Relaxed surfaces of HfTaC (Pnma)

Miller indices refer to the conventional cell with roughly a = 11.0 Å, b = 3.2 Å, c = 5.1 Å. A slab's termination, or an adsorbate's site, needn't be the most stable one. Unless it was free, the lattice is the bulk crystal's, which may come from another functional.

A (101) slab (8 C, 8 Hf and 8 Ta atoms), relaxed in RPBE with the first 10 atoms held:
24
Lattice="3.248 0 0 0 12.1639 0 0 0 23.6515" pbc="T T F"
C 2.436 3.092 9.94
C 2.436 9.28 10.169
Ta 2.436 5.204 10.507
Ta 0.812 10.641 10.808
Hf 0.812 2.669 11.494
Hf 2.436 8.183 12.157
Ta 2.436 0.211 12.843
Ta 0.812 5.648 13.144
C 0.812 1.572 13.483
C 0.812 7.76 13.711
Hf 2.436 5.929 7.515
Ta 2.436 10.129 8.284
Ta 0.812 3.545 8.562
C 0.812 11.504 8.667
C 0.812 5.598 9.044
Hf 2.436 0.809 9.38
Hf 0.812 7.799 9.482
Hf 2.436 3.053 14.169
Hf 0.812 10.043 14.271
C 2.436 5.254 14.607
C 2.436 11.512 14.985
Ta 2.436 7.307 15.09
Ta 0.812 0.723 15.367
Hf 0.812 4.923 16.137

A (101) slab (8 C, 8 Hf and 8 Ta atoms), relaxed in RPBE with the first 12 atoms held:
24
Lattice="3.248 0 0 0 12.1639 0 0 0 23.6515" pbc="T T F"
Hf 2.436 5.929 6.265
Ta 2.436 10.129 7.034
Ta 0.812 3.545 7.312
C 0.812 11.504 7.417
C 0.812 5.598 7.794
Hf 2.436 0.809 8.13
Hf 0.812 7.799 8.232
C 2.436 3.092 8.69
C 2.436 9.28 8.919
Ta 2.436 5.204 9.257
Ta 0.812 10.641 9.558
Hf 0.812 2.669 10.244
Hf 2.436 8.324 10.962
Ta 2.436 0.175 11.542
Ta 0.812 5.703 11.874
C 0.812 1.578 12.169
C 0.812 7.838 12.521
Hf 2.436 3.084 12.855
Hf 0.812 10.099 13.089
C 2.436 5.283 13.329
C 2.436 11.58 13.748
Ta 2.436 7.327 13.862
Ta 0.812 0.802 14.078
Hf 0.812 4.895 14.845

A (101) slab with H added as an adsorbate (16 C, 1 H, 16 Hf and 16 Ta atoms), relaxed in RPBE with the first 24 atoms held:
49
Lattice="6.4959 0 0 0 12.1639 0 0 0 23.6515" pbc="T T F"
Hf 2.436 5.929 6.265
Hf 5.684 5.929 6.265
Ta 2.436 10.129 7.034
Ta 5.684 10.129 7.034
Ta 0.812 3.545 7.312
Ta 4.06 3.545 7.312
C 0.812 11.504 7.417
C 4.06 11.504 7.417
C 0.812 5.598 7.794
C 4.06 5.598 7.794
Hf 2.436 0.809 8.13
Hf 5.684 0.809 8.13
Hf 0.812 7.799 8.232
Hf 4.06 7.799 8.232
C 2.436 3.092 8.69
C 5.684 3.092 8.69
C 2.436 9.28 8.919
C 5.684 9.28 8.919
Ta 2.436 5.204 9.257
Ta 5.684 5.204 9.257
Ta 0.812 10.641 9.558
Ta 4.06 10.641 9.558
Hf 0.812 2.669 10.244
Hf 4.06 2.669 10.244
Hf 2.435 8.321 10.963
Hf 5.685 8.321 10.963
Ta 2.436 0.168 11.537
Ta 5.684 0.168 11.537
Ta 0.812 5.698 11.876
Ta 4.06 5.704 11.88
C 0.812 1.573 12.159
C 4.06 1.575 12.165
C 0.812 7.839 12.511
C 4.06 7.852 12.502
Hf 2.433 3.087 12.845
Hf 5.687 3.087 12.845
Hf 0.812 10.104 13.101
Hf 4.06 10.1 13.104
C 2.431 5.287 13.348
C 5.689 5.287 13.348
Ta 2.437 7.338 13.848
Ta 5.683 7.338 13.848
C 2.435 11.589 13.75
C 5.685 11.589 13.75
Ta 0.812 0.817 14.071
Ta 4.06 0.81 14.075
Hf 0.812 4.779 14.827
Hf 4.06 4.87 14.842
H 0.812 6.86 15.077

A (101) slab with H added as an adsorbate (16 C, 1 H, 16 Hf and 16 Ta atoms), relaxed in RPBE with the first 24 atoms held:
49
Lattice="6.4959 0 0 0 12.1639 0 0 0 23.6515" pbc="T T F"
Hf 2.436 5.929 6.265
Hf 5.684 5.929 6.265
Ta 2.436 10.129 7.034
Ta 5.684 10.129 7.034
Ta 0.812 3.545 7.312
Ta 4.06 3.545 7.312
C 0.812 11.504 7.417
C 4.06 11.504 7.417
C 0.812 5.598 7.794
C 4.06 5.598 7.794
Hf 2.436 0.809 8.13
Hf 5.684 0.809 8.13
Hf 0.812 7.799 8.232
Hf 4.06 7.799 8.232
C 2.436 3.092 8.69
C 5.684 3.092 8.69
C 2.436 9.28 8.919
C 5.684 9.28 8.919
Ta 2.436 5.204 9.257
Ta 5.684 5.204 9.257
Ta 0.812 10.641 9.558
Ta 4.06 10.641 9.558
Hf 0.812 2.669 10.244
Hf 4.06 2.669 10.244
Hf 2.436 8.316 10.95
Hf 5.684 8.309 10.956
Ta 2.436 0.178 11.529
Ta 5.684 0.181 11.529
Ta 0.809 5.696 11.888
Ta 4.064 5.697 11.888
C 0.81 1.582 12.165
C 4.062 1.582 12.165
C 0.81 7.832 12.515
C 4.063 7.833 12.515
Hf 2.436 3.085 12.846
Hf 5.684 3.086 12.868
Hf 0.813 10.098 13.064
Hf 4.06 10.098 13.064
C 2.436 5.283 13.341
C 5.684 5.275 13.349
C 2.436 11.575 13.727
C 5.684 11.57 13.731
Ta 2.437 7.347 13.837
Ta 5.685 7.314 13.866
Ta 0.814 0.798 14.067
Ta 4.059 0.798 14.067
Hf 0.872 4.884 14.895
Hf 4.001 4.884 14.895
H 2.436 4.676 16.177

A (101) slab with H added as an adsorbate (16 C, 1 H, 16 Hf and 16 Ta atoms), relaxed in RPBE with the first 24 atoms held:
49
Lattice="6.4959 0 0 0 12.1639 0 0 0 23.6515" pbc="T T F"
Hf 2.436 5.929 6.265
Hf 5.684 5.929 6.265
Ta 2.436 10.129 7.034
Ta 5.684 10.129 7.034
Ta 0.812 3.545 7.312
Ta 4.06 3.545 7.312
C 0.812 11.504 7.417
C 4.06 11.504 7.417
C 0.812 5.598 7.794
C 4.06 5.598 7.794
Hf 2.436 0.809 8.13
Hf 5.684 0.809 8.13
Hf 0.812 7.799 8.232
Hf 4.06 7.799 8.232
C 2.436 3.092 8.69
C 5.684 3.092 8.69
C 2.436 9.28 8.919
C 5.684 9.28 8.919
Ta 2.436 5.204 9.257
Ta 5.684 5.204 9.257
Ta 0.812 10.641 9.558
Ta 4.06 10.641 9.558
Hf 0.812 2.669 10.244
Hf 4.06 2.669 10.244
Hf 2.436 8.323 10.959
Hf 5.684 8.325 10.959
Ta 2.436 0.168 11.542
Ta 5.684 0.174 11.539
Ta 0.81 5.707 11.864
Ta 4.062 5.707 11.864
C 0.814 1.579 12.167
C 4.058 1.579 12.167
C 0.815 7.844 12.522
C 4.057 7.844 12.522
Hf 5.684 3.083 12.837
Hf 2.436 3.084 12.863
Hf 0.813 10.099 13.089
Hf 4.058 10.099 13.089
C 2.436 5.283 13.296
C 5.684 5.276 13.33
C 2.436 11.581 13.744
C 5.684 11.579 13.742
Ta 2.436 7.316 13.885
Ta 5.684 7.33 13.852
Ta 0.815 0.807 14.077
Ta 4.057 0.807 14.077
Hf 0.815 4.923 14.838
Hf 4.057 4.923 14.838
H 2.436 6.187 15.618

A (101) slab with S added as an adsorbate (16 C, 16 Hf, 1 S and 16 Ta atoms), relaxed in RPBE with the first 24 atoms held:
49
Lattice="6.4959 0 0 0 12.1639 0 0 0 23.6515" pbc="T T F"
Hf 2.436 5.929 6.265
Hf 5.684 5.929 6.265
Ta 2.436 10.129 7.034
Ta 5.684 10.129 7.034
Ta 0.812 3.545 7.312
Ta 4.06 3.545 7.312
C 0.812 11.504 7.417
C 4.06 11.504 7.417
C 0.812 5.598 7.794
C 4.06 5.598 7.794
Hf 2.436 0.809 8.13
Hf 5.684 0.809 8.13
Hf 0.812 7.799 8.232
Hf 4.06 7.799 8.232
C 2.436 3.092 8.69
C 5.684 3.092 8.69
C 2.436 9.28 8.919
C 5.684 9.28 8.919
Ta 2.436 5.204 9.257
Ta 5.684 5.204 9.257
Ta 0.812 10.641 9.558
Ta 4.06 10.641 9.558
Hf 0.812 2.669 10.244
Hf 4.06 2.669 10.244
Hf 2.437 8.349 10.977
Hf 5.685 8.348 10.977
Ta 2.44 0.175 11.547
Ta 5.688 0.182 11.547
Ta 0.817 5.741 11.869
Ta 4.053 5.74 11.869
C 0.808 1.589 12.172
C 4.07 1.59 12.172
C 0.813 7.864 12.551
C 4.059 7.864 12.551
Hf 5.686 3.155 12.738
Hf 2.438 3.118 12.766
Hf 0.823 10.132 13.129
Hf 4.062 10.132 13.129
C 2.436 5.294 13.331
C 5.684 5.309 13.325
C 5.688 11.618 13.741
C 2.44 11.624 13.804
Ta 2.435 7.331 13.877
Ta 5.683 7.335 13.874
Ta 0.801 0.861 14.108
Ta 4.079 0.86 14.107
Hf 0.814 4.776 14.812
Hf 4.059 4.775 14.812
S 5.686 2.545 15.362

A (101) slab with S added as an adsorbate (16 C, 16 Hf, 1 S and 16 Ta atoms), relaxed in RPBE with the first 24 atoms held:
49
Lattice="6.4959 0 0 0 12.1639 0 0 0 23.6515" pbc="T T F"
Hf 2.436 5.929 6.265
Hf 5.684 5.929 6.265
Ta 2.436 10.129 7.034
Ta 5.684 10.129 7.034
Ta 0.812 3.545 7.312
Ta 4.06 3.545 7.312
C 0.812 11.504 7.417
C 4.06 11.504 7.417
C 0.812 5.598 7.794
C 4.06 5.598 7.794
Hf 2.436 0.809 8.13
Hf 5.684 0.809 8.13
Hf 0.812 7.799 8.232
Hf 4.06 7.799 8.232
C 2.436 3.092 8.69
C 5.684 3.092 8.69
C 2.436 9.28 8.919
C 5.684 9.28 8.919
Ta 2.436 5.204 9.257
Ta 5.684 5.204 9.257
Ta 0.812 10.641 9.558
Ta 4.06 10.641 9.558
Hf 0.812 2.669 10.244
Hf 4.06 2.669 10.244
Hf 2.431 8.307 10.953
Hf 5.689 8.307 10.953
Ta 2.435 0.175 11.534
Ta 5.684 0.175 11.534
Ta 0.812 5.702 11.913
Ta 4.06 5.692 11.874
C 0.812 1.578 12.164
C 4.06 1.579 12.166
C 0.812 7.831 12.522
C 4.06 7.845 12.459
Hf 2.428 3.084 12.847
Hf 5.691 3.084 12.847
Hf 0.812 10.109 13.061
Hf 4.06 10.091 13.075
C 2.423 5.29 13.374
C 5.697 5.29 13.374
C 2.437 11.582 13.737
C 5.683 11.582 13.737
Ta 2.467 7.354 13.866
Ta 5.653 7.354 13.866
Ta 0.812 0.805 14.072
Ta 4.06 0.798 14.069
Hf 4.06 4.791 14.798
Hf 0.812 4.814 14.865
S 0.812 7.256 15.786

A (211) slab (20 C, 20 Hf and 20 Ta atoms), relaxed in r2SCAN:
60
Lattice="6.0218 0 0 -2.575 12.2104 0 0 0 27.2491" pbc="T T F"
C 1.601 2.831 7.775
Hf 4.85 0.118 8.539
Hf 0.686 6.33 8.619
C 0.409 11.166 8.619
Ta -0.153 3.251 8.711
C -0.373 8.253 8.791
Ta 1.472 9.337 8.847
Hf 1.874 0.946 8.867
Ta 2.75 3.957 9
Hf 3.688 7.133 8.988
Ta -1.442 10.094 9.045
C -0.055 1.553 9.923
C 0.918 4.467 9.988
Ta 4.054 2.063 10.972
Hf -1.011 5.112 11.018
Hf 0.566 11.243 10.986
Ta -0.212 8.168 11.085
C 3.919 7.068 11.244
C -1.35 10.034 11.173
Hf -2.452 12.011 11.321
Ta 1.04 2.77 11.406
Hf 1.986 5.891 11.376
Ta 2.81 8.904 11.406
C 4.225 0.387 12.406
C 5.206 3.297 12.402
Hf 3.299 3.887 13.444
Hf -1.156 10.04 13.407
Ta 2.366 0.901 13.461
Ta 4.069 6.997 13.452
C 2.943 8.852 13.593
C 2.207 5.862 13.657
Ta 5.359 1.602 13.789
Hf 0.285 4.674 13.842
Ta 1.081 7.717 13.797
Hf 1.851 10.827 13.805
C 3.5 2.117 14.843
C -0.056 11.417 14.847
Ta 2.34 5.81 15.843
Ta -1.912 11.944 15.843
Hf 1.58 2.703 15.928
Hf 3.164 8.822 15.873
C 1.231 7.646 16.005
C 0.478 4.679 16.076
Ta -0.66 6.546 16.165
Hf 0.139 9.602 16.231
Ta 3.671 0.44 16.277
Hf 4.584 3.471 16.263
C 1.759 0.951 17.326
C -1.79 10.247 17.261
Ta 0.57 4.62 18.204
Ta 2.4 10.757 18.249
Hf 1.462 7.581 18.261
Hf -0.171 1.558 18.383
Ta 3.678 5.377 18.403
C -0.499 6.461 18.458
Ta -0.719 11.463 18.538
C 4.741 3.548 18.63
Hf -1.558 8.384 18.63
Hf 2.875 2.386 18.71
C -2.473 11.882 19.474

A (101) slab (12 C, 12 Hf and 12 Ta atoms), relaxed in r2SCAN:
36
Lattice="3.2215 0 0 0 12.056 0 0 0 28.1749" pbc="T T F"
Hf 2.416 6.034 7.729
Ta 2.416 9.63 8.334
Ta 0.805 3.413 8.405
C 0.805 11.032 8.441
Hf 2.416 0.528 8.968
C 0.805 5.408 9.11
C 2.416 2.755 9.647
Hf 0.805 7.525 9.889
C 2.416 9.103 10.313
Ta 2.416 4.835 10.506
Ta 0.805 10.576 10.728
Hf 0.805 2.151 11.139
Hf 2.416 8.376 12.369
Ta 2.416 0.021 12.837
Ta 0.805 5.702 13.008
C 0.805 1.46 13.272
Hf 2.416 2.995 13.678
C 0.805 7.726 13.812
C 2.416 5.156 14.363
Hf 0.805 9.886 14.497
C 2.416 11.422 14.903
Ta 2.416 7.18 15.167
Ta 0.805 0.805 15.338
Hf 0.805 4.506 15.806
Hf 2.416 10.731 17.036
Ta 2.416 2.306 17.447
Ta 0.805 8.047 17.669
C 0.805 3.779 17.862
Hf 2.416 5.357 18.286
C 0.805 10.127 18.527
C 2.416 7.474 19.065
Hf 0.805 0.298 19.207
C 2.416 1.85 19.734
Ta 0.805 3.252 19.841
Ta 2.416 9.469 19.77
Hf 0.805 6.848 20.446

A (302) slab (20 C, 20 Hf and 20 Ta atoms), relaxed in r2SCAN with the first 30 atoms held:
60
Lattice="3.2215 0 0 0 26.661 0 0 0 27.8098" pbc="T T F"
Ta 2.416 2.36 11.616
C 2.416 13.676 11.628
Hf 2.416 24.824 11.671
C 0.805 3.799 12.011
Ta 0.805 15.116 12.022
Hf 0.805 19.313 11.967
Hf 2.416 5.345 12.412
C 2.416 7.594 12.464
Ta 2.416 9.755 12.662
Ta 0.805 22.507 13.062
Hf 0.805 0.256 13.312
C 0.805 24.668 13.261
C 2.416 1.802 13.713
Ta 2.416 17.147 13.702
Hf 2.416 12.95 13.757
Ta 0.805 3.241 14.108
Hf 0.805 7.438 14.053
C 0.805 18.586 14.096
Hf 2.416 20.132 14.498
C 2.416 22.381 14.549
Ta 2.416 24.542 14.748
Ta 0.805 10.633 15.148
C 0.805 12.794 15.346
Hf 0.805 15.043 15.398
Hf 2.416 1.075 15.843
Ta 2.416 5.272 15.788
C 2.416 16.589 15.799
Hf 0.805 22.225 16.138
C 0.805 6.712 16.182
Ta 0.805 18.028 16.194
Hf 2.416 21.796 7.566
Ta 0.805 19.709 8.981
C 0.805 21.81 9.123
Hf 0.805 24.064 9.125
C 2.416 25.703 9.487
Hf 2.416 9.963 9.611
Ta 2.416 14.159 9.64
C 0.805 15.57 9.771
Ta 0.805 0.266 10.109
Hf 2.416 17.131 10.198
C 2.416 19.451 10.381
Ta 2.416 21.68 10.612
Ta 0.805 7.817 11.032
C 0.805 9.891 11.165
Hf 0.805 12.108 11.217
Hf 2.416 8.28 16.593
C 2.416 10.497 16.645
Ta 2.416 12.571 16.778
Ta 0.805 25.369 17.198
C 0.805 0.937 17.429
Hf 0.805 3.257 17.612
Ta 2.416 20.122 17.701
C 2.416 4.818 18.039
Ta 0.805 6.229 18.169
Hf 0.805 10.425 18.199
C 0.805 21.346 18.323
Hf 2.416 22.985 18.685
C 2.416 25.239 18.687
Ta 2.416 0.679 18.829
Hf 0.805 25.253 20.243

A (502) slab (28 C, 28 Hf and 28 Ta atoms), relaxed in r2SCAN with the first 36 atoms held:
84
Lattice="3.2215 0 0 0 33.5403 0 0 0 28.3426" pbc="T T F"
Hf 0.805 18.573 11.964
C 2.416 20.17 11.969
Ta 0.805 21.662 11.992
Ta 2.416 31.471 12.288
C 0.805 16.382 12.474
Hf 2.416 1.297 12.554
Hf 0.805 10.873 12.553
C 2.416 29.328 12.633
Ta 0.805 14.239 12.819
Ta 2.416 24.048 13.114
C 0.805 25.54 13.138
Hf 2.416 27.137 13.142
Hf 0.805 3.732 13.622
C 2.416 5.329 13.626
Ta 0.805 6.822 13.65
Ta 2.416 16.63 13.946
C 0.805 1.541 14.132
Hf 2.416 19.996 14.212
Hf 0.805 29.573 14.211
C 2.416 14.487 14.291
Ta 0.805 32.939 14.477
Ta 2.416 9.207 14.772
C 0.805 10.699 14.796
Hf 2.416 12.296 14.8
Hf 0.805 22.432 15.28
C 2.416 24.029 15.284
Ta 0.805 25.521 15.308
Ta 2.416 1.789 15.604
C 0.805 20.24 15.79
Hf 2.416 5.155 15.87
Hf 0.805 14.732 15.869
C 2.416 33.187 15.949
Ta 0.805 18.098 16.135
Ta 2.416 27.906 16.43
C 0.805 29.399 16.454
Hf 2.416 30.995 16.458
Hf 2.416 12.183 7.66
C 0.805 27.382 7.674
Ta 0.805 25.428 7.949
C 2.416 16.443 8.545
Hf 0.805 14.767 8.592
Ta 0.805 17.775 8.863
Ta 2.416 27.733 8.947
C 0.805 12.592 9.169
C 2.416 25.536 9.298
Hf 2.416 30.9 9.29
Ta 0.805 10.53 9.553
C 0.805 21.632 9.687
Hf 2.416 23.192 9.675
Ta 2.416 20.164 9.858
C 2.416 1.58 10.223
Hf 0.805 33.445 10.256
Ta 0.805 2.92 10.526
Ta 2.416 12.842 10.643
C 0.805 31.206 10.783
Hf 2.416 16.118 10.875
Hf 0.805 25.661 10.903
C 2.416 10.633 10.972
Ta 0.805 29.085 11.211
C 0.805 6.788 11.35
Hf 2.416 8.349 11.411
Ta 2.416 5.323 11.512
Ta 0.805 10.701 16.909
Hf 0.805 7.676 17.012
C 2.416 9.237 17.072
Ta 2.416 20.454 17.184
C 0.805 5.39 17.452
Hf 2.416 23.825 17.502
Hf 0.805 33.45 17.545
C 2.416 18.335 17.618
Ta 0.805 3.179 17.784
Ta 2.416 13.107 17.9
C 0.805 14.439 18.202
Hf 2.416 16.123 18.162
Hf 0.805 26.334 18.507
Ta 0.805 29.366 18.566
C 2.416 27.876 18.702
Ta 2.416 5.491 18.871
Hf 0.805 18.673 19.101
C 2.416 3.427 19.256
Ta 2.416 31.775 19.546
Hf 2.416 1.249 19.831
C 0.805 33.108 19.874
Hf 0.805 3.834 20.764

A (112) slab (24 C, 24 Hf and 24 Ta atoms), relaxed in r2SCAN:
72
Lattice="8.2095 0 0 2.5283 11.1107 0 0 0 26.9289" pbc="T T F"
Hf 8.523 2.286 7.731
C 6.657 3.387 7.967
C 1.188 0.197 8.228
Ta 4.704 4.092 8.194
Ta 9.958 10.508 8.369
Hf 3.195 1.139 8.471
Hf 8.598 7.794 8.741
C 2.501 8.609 8.872
Ta 4.412 9.553 9.22
C 5.386 5.613 9.343
Ta 7.372 4.771 9.354
Hf 3.318 6.583 9.456
Hf 6.102 1.9 9.579
C 4.05 2.852 9.707
Ta 2.032 3.742 9.971
Ta 7.403 10.166 10.146
C 9.414 11.034 10.321
Hf 0.714 0.921 10.437
Hf 6.145 7.321 10.571
C 8.214 8.279 10.828
Ta 10.222 9.152 11.036
Ta 4.837 4.367 11.146
C 2.866 5.289 11.278
Hf 9.026 6.26 11.426
Hf 3.557 1.584 11.509
C 1.52 2.563 11.725
Ta 7.728 3.435 11.943
Ta 4.871 9.799 12.1
C 6.875 10.691 12.199
Hf 6.402 0.547 12.395
Hf 3.665 6.955 12.588
C 5.708 7.923 12.768
Ta 7.695 8.809 12.879
Ta 2.348 4.066 13.042
C 8.563 4.948 13.236
Hf 6.504 5.902 13.385
Hf 1.051 1.263 13.544
C 7.201 2.217 13.693
Ta 5.207 3.099 13.887
Ta 2.388 9.467 14.05
C 4.376 10.352 14.161
Hf 3.891 0.209 14.34
Hf 9.362 6.618 14.534
C 3.209 7.584 14.73
Ta 5.212 8.476 14.829
Ta 8.036 3.729 14.986
C 6.035 4.602 15.204
Hf 3.998 5.581 15.419
Hf 6.739 0.905 15.503
C 4.689 1.876 15.651
Ta 2.719 2.798 15.783
Ta 8.071 9.124 15.892
C 10.079 9.997 16.101
Hf 3.939 10.955 16.358
Hf 6.841 6.244 16.492
C 8.879 7.241 16.608
Ta 2.68 8.11 16.783
Ta 5.524 3.423 16.958
C 3.506 4.312 17.221
Hf 1.453 5.265 17.349
Hf 4.237 0.582 17.473
C 2.169 1.552 17.585
Ta 8.393 2.394 17.575
Ta 5.671 8.723 17.709
C 7.582 9.667 18.056
Hf 9.695 10.481 18.188
Hf 4.361 6.026 18.458
Ta 8.335 7.768 18.56
Ta 2.852 3.073 18.735
C 6.368 6.968 18.701
C 0.898 3.777 18.962
Hf 7.242 4.878 19.198

A (100) slab (4 C, 4 Hf and 4 Ta atoms), relaxed in r2SCAN:
12
Lattice="3.2215 0 0 0 5.0876 0 0 0 25.1528" pbc="T T F"
Hf 2.416 3.916 7.718
C 0.805 0.095 8.419
Ta 2.416 1.244 9.443
Ta 0.805 3.799 10.263
C 2.416 5.023 11.145
Hf 0.805 1.186 12.132
Hf 2.416 3.73 13.021
C 0.805 2.479 14.008
Ta 2.416 1.255 14.889
Ta 0.805 3.788 15.71
C 2.416 2.639 16.734
Hf 0.805 1.372 17.435

A (601) slab (24 C, 24 Hf and 24 Ta atoms), relaxed in r2SCAN:
72
Lattice="3.2215 0 0 0 32.4236 0 0 0 25.5404" pbc="T T F"
Hf 2.416 2.202 7.568
C 0.805 0.751 7.782
Hf 2.416 18.851 7.901
Ta 2.416 31.831 8.439
Ta 0.805 29.166 8.543
Ta 0.805 13.433 8.75
C 2.416 27.801 8.682
Ta 2.416 15.965 8.886
C 0.805 19.813 9.018
Hf 2.416 7.062 9.204
Hf 0.805 26.221 9.205
Hf 0.805 10.419 9.334
Hf 2.416 23.529 9.405
C 0.805 5.595 9.534
C 2.416 9.106 9.491
C 2.416 14.097 9.938
Ta 0.805 1.488 10.005
Ta 2.416 4.157 10.05
Ta 0.805 17.938 10.337
Ta 2.416 20.587 10.369
C 2.416 0.042 10.467
C 0.805 24.425 10.641
Hf 2.416 28.26 11.031
Hf 0.805 30.939 10.974
Hf 2.416 12.259 11.277
Hf 0.805 14.925 11.288
C 0.805 10.636 11.555
C 2.416 18.808 11.557
Ta 0.805 6.273 11.709
Ta 2.416 9.147 11.728
Ta 0.805 22.696 11.949
Ta 2.416 25.302 11.872
C 2.416 4.806 12.06
C 0.805 29.144 12.399
Hf 2.416 0.621 12.634
Hf 0.805 3.282 12.594
Hf 2.416 16.982 12.946
Hf 0.805 19.644 12.906
C 2.416 23.544 13.142
C 0.805 15.459 13.481
Ta 2.416 29.993 13.591
Ta 0.805 27.387 13.668
Ta 0.805 11.118 13.812
Ta 2.416 13.992 13.832
C 0.805 1.457 13.984
C 2.416 9.629 13.985
Hf 2.416 5.34 14.252
Hf 0.805 8.005 14.263
Hf 0.805 24.429 14.509
Hf 2.416 21.749 14.567
C 2.416 28.263 14.9
C 0.805 20.223 15.074
Ta 2.416 2.327 15.204
Ta 0.805 32.102 15.171
Ta 0.805 16.108 15.491
Ta 2.416 18.777 15.536
C 0.805 6.168 15.603
C 0.805 11.159 16.049
C 2.416 14.669 16.006
Hf 0.805 29.159 16.136
Hf 2.416 9.846 16.206
Hf 0.805 13.202 16.336
Hf 2.416 26.467 16.335
C 2.416 0.452 16.522
Ta 0.805 4.3 16.654
Ta 2.416 6.831 16.791
C 0.805 24.888 16.859
Ta 2.416 23.522 16.997
Ta 0.805 20.858 17.102
Hf 0.805 1.414 17.64
C 2.416 19.513 17.758
Hf 0.805 18.062 17.972

A (401) slab (20 C, 20 Hf and 20 Ta atoms), relaxed in r2SCAN:
60
Lattice="3.2215 0 0 0 23.1 0 0 0 26.8114" pbc="T T F"
C 0.805 18.621 7.654
Hf 2.416 10.704 8.356
C 2.416 3.721 8.451
Ta 0.805 5.093 8.495
C 0.805 9.163 8.501
Ta 0.805 16.8 8.452
Hf 2.416 22.469 8.465
Hf 0.805 13.44 8.74
Ta 2.416 19.315 8.748
Hf 0.805 2.071 8.805
Ta 2.416 7.727 8.913
C 2.416 17.343 9.717
C 0.805 0.001 9.847
Hf 2.416 15.248 10.679
Hf 2.416 3.846 10.804
Ta 0.805 9.595 10.755
Ta 0.805 21.128 10.788
C 0.805 13.666 10.942
C 2.416 8.082 10.995
Ta 2.416 0.634 11.22
Hf 0.805 6.491 11.24
Ta 2.416 12.178 11.167
Hf 0.805 17.913 11.241
C 2.416 21.721 12.119
C 0.805 4.483 12.308
Ta 0.805 2.498 13.148
Ta 0.805 14.04 13.082
Hf 2.416 8.321 13.232
Hf 2.416 19.706 13.214
C 2.416 12.567 13.32
C 0.805 18.118 13.491
Hf 0.805 10.979 13.598
Hf 0.805 22.364 13.58
Ta 2.416 5.087 13.664
Ta 2.416 16.645 13.73
C 2.416 3.102 14.504
C 0.805 8.965 14.692
Hf 2.416 1.095 15.571
Ta 0.805 6.952 15.591
Hf 2.416 12.772 15.57
Ta 0.805 18.507 15.644
C 0.805 22.603 15.816
C 2.416 17.019 15.87
Hf 0.805 3.739 16.007
Ta 2.416 9.557 16.023
Hf 0.805 15.437 16.133
Ta 2.416 21.09 16.056
C 2.416 7.585 16.965
C 0.805 13.343 17.094
Ta 0.805 22.958 17.898
Hf 2.416 5.515 18.006
Ta 0.805 11.37 18.063
Hf 2.416 17.245 18.071
Ta 2.416 2.492 18.316
Hf 0.805 8.216 18.346
C 2.416 21.522 18.31
C 0.805 3.864 18.361
Ta 2.416 13.885 18.359
Hf 0.805 19.981 18.455
C 2.416 12.064 19.158

A (611) slab (28 C, 28 Hf and 28 Ta atoms), relaxed in r2SCAN:
84
Lattice="6.0218 0 0 -1.7032 19.6506 0 0 0 26.3553" pbc="T T F"
Hf 2.111 1.461 7.657
C 3.96 2.421 8.074
Hf 1.443 18.128 8.332
Ta 4.76 13.111 8.412
Ta 5.724 3.356 8.564
C 4.941 11.157 8.672
C 1.626 15.992 8.706
Hf -0.702 9.09 9.048
Ta 2.82 3.92 9.101
Ta 2.004 13.998 9.095
Hf -1.46 18.875 9.068
C 4.662 5.048 9.255
C 2.226 0.192 9.454
Hf -0.293 15.953 9.733
Hf 0.489 6.151 9.78
Ta 4.107 1.241 9.925
Ta 3.193 11.096 9.905
C 0.035 13.697 9.951
C 3.404 8.943 10.071
Hf 3.552 6.713 10.398
Ta 0.186 11.589 10.454
Ta 1.096 1.72 10.557
Hf 2.772 16.553 10.566
C 2.947 2.84 10.913
C -1.288 17.638 10.914
Ta 1.51 8.883 11.267
Hf 4.114 13.761 11.264
Ta 0.623 18.686 11.344
Hf 4.855 3.998 11.36
C 1.643 6.722 11.639
C 4.349 11.496 11.629
Hf 1.838 4.503 12.027
Ta 4.521 9.312 11.988
Hf 1.105 14.267 11.994
Ta 3.673 19.151 12.065
C 1.231 0.578 12.409
C 3.048 15.389 12.478
Hf 3.142 1.723 12.85
Hf 2.419 11.483 12.811
Ta -1.073 16.445 12.776
Ta -0.216 6.641 12.869
C 2.635 9.233 13.088
C -0.06 4.482 13.267
Hf 0.156 2.232 13.545
Ta 2.791 7.073 13.486
Hf -0.567 11.991 13.506
Ta 1.945 16.92 13.579
C 1.344 13.136 13.947
C 3.845 17.976 13.878
Hf 0.737 9.212 14.328
Ta 3.221 14.214 14.291
Ta 4.076 4.403 14.367
Hf -0.233 19.098 14.361
C 4.248 2.218 14.726
C 0.932 6.993 14.717
Hf 3.741 9.717 14.996
Ta 0.249 14.679 15.011
Ta 1.065 4.831 15.089
Hf 2.78 19.604 15.092
C -0.372 10.874 15.443
C 2.16 15.727 15.441
Ta 1.479 11.995 15.798
Hf 4.122 16.812 15.789
Ta 2.389 2.125 15.902
Hf 5.045 7.001 15.957
C 5.193 4.771 16.285
C 2.54 0.018 16.405
Ta 4.49 12.473 16.43
Ta 5.403 2.619 16.45
Hf 2.086 7.563 16.575
Hf 1.165 17.412 16.623
C 0.349 13.523 16.901
C 3.935 8.666 17.1
Hf 3.277 4.624 17.308
Ta -0.245 9.794 17.254
Hf 2.332 14.49 17.288
Ta -1.132 19.367 17.261
C -0.754 17.373 17.649
C 3.656 2.557 17.684
Ta 2.873 10.358 17.791
Ta 3.837 0.603 17.943
Hf -0.571 15.237 18.023
C 4.637 11.294 18.282
Hf 0.464 12.253 18.699
